Relaxed point defects in SrTeO4 (Pbcn)

Each is one defect in a periodic cell, named by the atoms that it adds and removes. Nearby atoms may have rearranged, and its site needn't be the most stable one. Unless it was free, the lattice is the bulk crystal's, which may come from another functional.

One O vacancy (O127Sr32Te32, charge +2), relaxed in r2SCAN:
191
Lattice="11.2008 0 10.0589 -11.2008 0 10.0589 0 -13.1505 10.0589" pbc="T T T"
O 1.732 -0.524 2.842
Sr 0 -2.194 3.746
O 3.825 -0.549 4.638
O -1.756 -0.584 4.682
O -4.021 -2.188 5.709
O 1.576 -2.169 5.678
Sr -2.841 -4.383 6.229
Sr 2.824 -4.358 6.206
Te -0.002 -7.522 6.254
Te -2.802 -0.933 6.309
Te 2.786 -0.898 6.264
O 3.986 -2.178 6.848
O -1.619 -2.22 6.91
O -1.057 -6.015 7.168
O 0.989 -7.189 7.945
O 7.346 -0.557 7.929
O -3.849 -0.544 7.921
O 1.74 -0.53 7.884
O 1.279 -4.424 8.211
O -4.347 -4.386 8.252
Te 0.02 -5.654 8.722
Sr -5.603 -2.173 8.794
Sr 5.572 -2.193 8.78
Sr 0.016 -2.146 8.799
O 4.336 -4.403 9.363
O -1.078 -4.39 9.482
O -1.116 -7.071 9.739
O 4.483 -7.147 9.666
O 3.838 -0.555 9.674
O 9.445 -0.564 9.723
O -7.347 -0.527 9.677
O -1.751 -0.532 9.704
O 1.12 -6.199 10.392
O -4.509 -6.035 10.415
O -9.589 -2.191 10.709
O 1.595 -2.182 10.717
O 7.161 -2.224 10.716
O -4.027 -2.118 10.719
O -4.309 -8.763 10.755
Sr -2.893 -4.282 11.205
Te -5.542 -7.497 11.318
Te 5.515 -7.495 11.311
Sr -8.375 -4.393 11.321
Sr 8.363 -4.424 11.292
Sr 2.814 -4.342 11.316
Te 8.365 -0.965 11.321
Te -8.384 -0.919 11.302
Te -2.803 -0.869 11.327
Te 2.799 -0.902 11.301
Sr -0.038 -11.241 11.354
Te -0.171 -7.193 11.397
O -0.727 -8.887 11.729
O 4.273 -8.744 11.892
O -7.186 -2.192 11.895
O -1.621 -2.171 11.908
O 3.996 -2.183 11.896
O 9.564 -2.241 11.913
O -1.767 -12.672 12.23
O -6.588 -6.019 12.189
O 4.498 -6.01 12.205
O -1.208 -5.935 12.324
O -4.489 -7.127 12.938
O 1.002 -7.073 12.905
O 6.581 -7.14 12.922
O -3.849 -0.526 12.948
O 1.756 -0.54 12.923
O 7.336 -0.577 12.951
O 1.637 -10.923 13.165
O -4.351 -4.367 13.209
O 1.135 -4.368 13.191
O 6.782 -4.391 13.235
O -3.978 -10.97 13.252
O -9.958 -4.398 13.278
Te -2.8 -12.272 13.842
Te 2.8 -12.221 13.806
Te 5.569 -5.656 13.822
Te -5.546 -5.642 13.804
Sr -5.587 -2.166 13.833
Sr 5.579 -2.188 13.836
Sr -0.015 -2.113 13.83
Sr -2.789 -8.807 13.893
Sr 2.827 -8.768 13.954
Te 0.003 -5.579 13.978
O -1.562 -10.994 14.378
O 4.001 -10.956 14.419
O -6.758 -4.377 14.394
O 4.363 -4.385 14.418
O 10.019 -4.397 14.437
O -1.165 -4.309 14.577
O 10.16 -7.153 14.713
O -6.594 -7.115 14.683
O -1.022 -7.1 14.727
O 4.54 -7.118 14.729
O -1.759 -0.526 14.745
O 3.843 -0.537 14.718
O 1.74 -12.568 15.42
O -4.516 -5.993 15.448
O 6.635 -6.021 15.433
O -3.832 -12.603 15.464
O -10.155 -6.045 15.477
O 1.097 -6.029 15.491
O -4.345 -8.749 15.737
O -9.949 -8.78 15.801
O 1.168 -8.777 15.766
O 6.811 -8.761 15.77
O -4.011 -2.178 15.773
O 1.596 -2.177 15.759
Sr -5.566 -10.979 16.3
Te -5.556 -7.471 16.301
Te 5.603 -7.483 16.341
Te 2.789 -0.886 16.334
Sr -0.019 -10.986 16.381
Sr 5.595 -10.961 16.355
Te -0.014 -7.51 16.393
Sr 2.844 -4.351 16.417
Sr -2.812 -4.349 16.44
Te -2.812 -0.898 16.36
O -6.761 -8.786 16.807
O -1.258 -8.768 16.911
O 10.003 -8.777 16.934
O 4.379 -8.749 16.912
O 3.998 -2.144 16.948
O -1.606 -2.162 16.961
O -1.746 -12.617 17.243
O 3.838 -12.588 17.217
O -7.379 -12.542 17.219
O -6.672 -6.054 17.205
O -1.038 -6.027 17.238
O 4.578 -6.008 17.243
O 1.034 -7.156 17.996
O -4.581 -7.141 17.964
O 6.665 -7.123 17.954
O 1.737 -0.508 17.955
O -3.994 -10.95 18.248
O 7.181 -10.974 18.299
O -9.634 -10.915 18.325
O 1.61 -10.939 18.263
O -4.447 -4.399 18.278
O 1.203 -4.396 18.28
Sr -8.299 -8.768 18.572
Te 2.804 -12.225 18.846
Sr 8.361 -8.802 18.789
Te -5.654 -5.675 18.847
Te -8.404 -12.21 18.853
Te -2.796 -12.219 18.858
Te 8.385 -12.249 18.889
Sr -2.827 -8.759 18.897
Sr 2.829 -8.762 18.892
Te -0.005 -5.658 18.879
Te 5.629 -5.663 18.863
Sr 0.004 -2.184 18.851
O 4.017 -10.963 19.443
O -7.217 -10.912 19.434
O -1.586 -10.942 19.427
O -1.228 -4.385 19.425
O 4.415 -4.392 19.441
O 9.576 -10.969 19.508
O -1.054 -7.121 19.76
O 4.607 -7.146 19.753
O -9.436 -12.6 20.47
O 1.751 -12.591 20.464
O 7.34 -12.627 20.506
O -3.832 -12.544 20.492
O -4.628 -6.039 20.474
O 1.041 -6.01 20.497
O -4.486 -8.774 20.785
O 1.211 -8.754 20.796
Sr -5.628 -10.959 21.385
Sr 0.004 -10.956 21.363
Sr 5.616 -10.971 21.373
Te 0 -7.489 21.381
O -1.216 -8.757 21.953
O 4.454 -8.769 21.962
O 3.849 -12.591 22.249
O -7.346 -12.603 22.257
O -1.748 -12.573 22.291
O -1.038 -6.011 22.273
O 1.049 -7.137 23.01
O -4.018 -10.945 23.307
O 1.61 -10.941 23.28
Te -2.81 -12.211 23.907
Te 2.805 -12.221 23.87
Sr -2.836 -8.753 23.86
Sr 2.837 -8.76 23.875
Te 0.014 -5.663 23.889
O 4.017 -10.955 24.456
O -1.617 -10.932 24.503
O -3.858 -12.582 25.528
O 1.745 -12.58 25.489
Sr -0.009 -10.993 26.404
O -1.767 -12.58 27.325
